Relaxed structures: Fm-3m Li2Te(110) on F-43m LuNiSb(110)

1 cell of Li2Te(110) on 1 of LuNiSb(110), with [1-10] along [1-10]; the film is strained by −4.4% and −4.4% in the plane and +2.4% along its normal. The learned potential PET-MAD placed the film on the substrate, for up to three pairs of terminations. DFT then relaxed up to 6 Å on each side of the interface, with the rest of the substrate held and the rest of the film rigid, and the same atoms of each slab alone.

The interface (16 Li, 11 Lu, 11 Ni, 11 Sb and 8 Te atoms), relaxed in r2SCAN+rVV10:
57
Lattice="4.3831 0 0 0 6.1986 0 0 0 56" pbc="T T F"
Sb 4.383 3.116 7.604
Lu 0 0.015 7.691
Ni 2.192 4.602 7.84
Sb 2.191 0.011 9.88
Ni 0 1.529 9.894
Lu 2.191 3.095 9.87
Sb 0 3.094 12.078
Ni 2.191 4.648 12.073
Lu 0 6.194 12.08
Sb 2.192 0 14.264
Ni 0 1.55 14.264
Lu 2.192 3.099 14.264
Lu 0 0 16.456
Sb 0 3.099 16.456
Ni 2.192 4.649 16.456
Sb 2.192 0 18.647
Ni 0 1.55 18.647
Lu 2.192 3.099 18.647
Lu 0 0 20.839
Sb 0 3.099 20.839
Ni 2.192 4.649 20.839
Sb 2.192 0 23.03
Ni 0 1.55 23.03
Lu 2.192 3.099 23.03
Sb 0 3.096 25.218
Ni 2.192 4.65 25.22
Lu 0 6.189 25.208
Sb 2.192 0.005 27.391
Ni 0 1.516 27.377
Lu 2.192 3.108 27.429
Ni 2.191 4.651 29.523
Lu 0 6.19 29.511
Sb 0 3.073 29.627
Te 2.192 6.101 31.861
Li 0.001 4.398 32.021
Li 4.383 1.641 32.059
Li 2.191 1.39 34.316
Li 2.191 4.609 34.283
Te 0 2.999 34.38
Li 4.381 1.482 36.682
Li 0.002 4.503 36.685
Te 2.191 6.092 36.683
Li 2.193 1.403 39.033
Te 4.383 2.992 39.031
Li 2.189 4.581 39.03
Li 4.381 1.482 41.378
Li 0.002 4.503 41.381
Te 2.191 6.092 41.379
Li 2.193 1.403 43.729
Te 4.383 2.992 43.727
Li 2.189 4.581 43.726
Li 0 1.515 46.076
Li 0.004 4.469 46.077
Te 2.193 6.091 46.063
Li 2.199 1.554 48.233
Li 2.197 4.429 48.23
Te 0.007 2.992 48.447

The strained slab of Fm-3m Li2Te(110) alone (16 Li and 8 Te atoms), relaxed in r2SCAN+rVV10:
24
Lattice="4.3831 0 0 0 6.1986 0 0 0 30.24" pbc="T T F"
Te 2.198 6.1 6.876
Li 0.004 1.337 7.105
Li 0.006 4.661 7.099
Li 2.192 1.38 9.245
Li 2.196 4.629 9.25
Te 0 2.999 9.267
Li 4.379 1.49 11.599
Li 0 4.51 11.602
Te 2.189 6.099 11.6
Li 2.191 1.411 13.95
Te 4.381 3 13.948
Li 2.188 4.589 13.947
Li 4.379 1.49 16.295
Li 0 4.51 16.298
Te 2.189 6.099 16.296
Li 2.191 1.411 18.646
Te 4.381 3 18.644
Li 2.188 4.589 18.643
Li 4.381 1.523 20.993
Li 0.002 4.477 20.994
Te 2.191 6.099 20.98
Li 2.195 4.437 23.147
Li 2.197 1.562 23.15
Te 0.005 3 23.364
